Relaxed surfaces of RbBiS2 (R-3m)

Miller indices refer to the conventional cell with roughly a = 4.2 Å, c = 22.9 Å. A slab's termination, or an adsorbate's site, needn't be the most stable one. Unless it was free, the lattice is the bulk crystal's, which may come from another functional.

A (10-14) slab (5 Bi, 5 Rb and 10 S atoms), relaxed in r2SCAN+rVV10:
20
Lattice="4.1321 0 0 0 9.032 0 0 0 28.4307" pbc="T T F"
Rb 2.066 3.315 7.916
S 0 5.942 8.049
Bi 2.066 7.743 8.321
S 0 0.82 8.414
S 2.066 7.768 10.925
Bi 0 0.81 11.095
Rb 0 5.207 11.177
S 2.066 2.678 11.32
S 0 0.676 14.054
Bi 2.066 2.626 14.215
Rb 2.066 7.142 14.215
S 0 4.575 14.376
S 2.066 2.573 17.111
Rb 0 0.044 17.253
Bi 0 4.441 17.335
S 2.066 6.515 17.506
S 0 4.431 20.016
Bi 2.066 6.54 20.109
S 0 8.342 20.381
Rb 2.066 1.936 20.515

A (10-11) slab (8 Bi, 8 Rb and 16 S atoms), relaxed in r2SCAN+rVV10:
32
Lattice="8.0313 0 0 2.1259 7.986 0 0 0 30.0438" pbc="T T F"
Bi 5.347 5.054 8.267
S 6.145 2.755 8.843
S 7.264 6.524 8.965
Rb 7.961 0.114 9.318
Rb 9.048 3.919 9.689
S 3.863 5.451 10.337
S 2.8 1.36 10.672
Bi 4.969 2.803 11.453
Bi 6.123 7.075 11.474
S 6.211 0.516 12.18
S 7.263 4.461 12.484
Rb 2.111 5.906 13.143
Rb 1.024 1.817 13.333
S 3.941 3.265 14.029
S 4.993 7.186 14.125
Bi 6.151 4.776 14.862
Bi 5.07 0.789 15.182
S 8.354 6.365 15.919
S 7.279 2.3 16.015
Rb 2.165 3.748 16.711
Rb 3.204 7.645 16.901
S 3.957 1.104 17.56
S 5.01 5.049 17.864
Bi 6.251 2.762 18.591
Bi 7.223 6.476 18.57
S 8.421 4.205 19.371
S 7.357 0.115 19.706
Rb 2.172 1.646 20.355
Rb 3.259 5.451 20.726
S 6.082 7.027 21.079
S 5.075 2.81 21.2
Bi 5.873 0.511 21.777

A (10-17) slab (12 Bi, 12 Rb and 24 S atoms), relaxed in r2SCAN+rVV10:
48
Lattice="8.2641 0 0 -2.066 11.3371 0 0 0 30.4237" pbc="T T F"
Rb 6.206 10.919 7.812
S 0.044 8.91 8.889
S 4.086 8.914 8.881
Bi 2.064 6.93 9.365
Bi 6.206 6.879 9.394
S -0.014 5.06 9.602
S 4.144 5.084 9.608
Rb 6.16 2.634 10.331
Rb 2.099 2.665 10.383
S 0.002 0.218 11.046
S 4.128 0.232 11.214
Bi 0.003 9.704 11.428
Bi 4.127 9.7 11.408
S 2.065 7.654 11.864
S 6.198 7.652 11.878
Rb -0.009 5.247 12.823
Rb 4.139 5.265 12.824
S 6.182 2.837 13.65
S 2.08 2.879 13.717
Bi 4.151 0.88 14.04
Bi -0.016 0.886 14.072
S -0.019 10.328 14.365
S 4.149 10.333 14.366
Rb 2.062 7.914 15.204
Rb 6.202 7.899 15.219
S 0.019 5.485 16.059
S 4.116 5.481 16.057
Bi 2.082 3.59 16.352
Bi 6.179 3.596 16.384
S -0.014 1.597 16.706
S 4.148 1.639 16.774
Rb 4.125 10.548 17.6
Rb 0.009 10.566 17.6
S 2.066 8.161 18.546
S 6.199 8.159 18.559
Bi -0.003 6.109 18.995
Bi 4.137 6.113 19.016
S 6.202 4.244 19.209
S 2.064 4.258 19.378
Rb -0.033 1.811 20.041
Rb 4.171 1.842 20.092
S 4.12 10.729 20.816
S 0.014 10.754 20.822
Bi 2.058 8.935 21.03
Bi 6.2 8.883 21.059
S -0.044 6.904 21.535
S 4.178 6.9 21.543
Rb 2.058 4.895 22.611
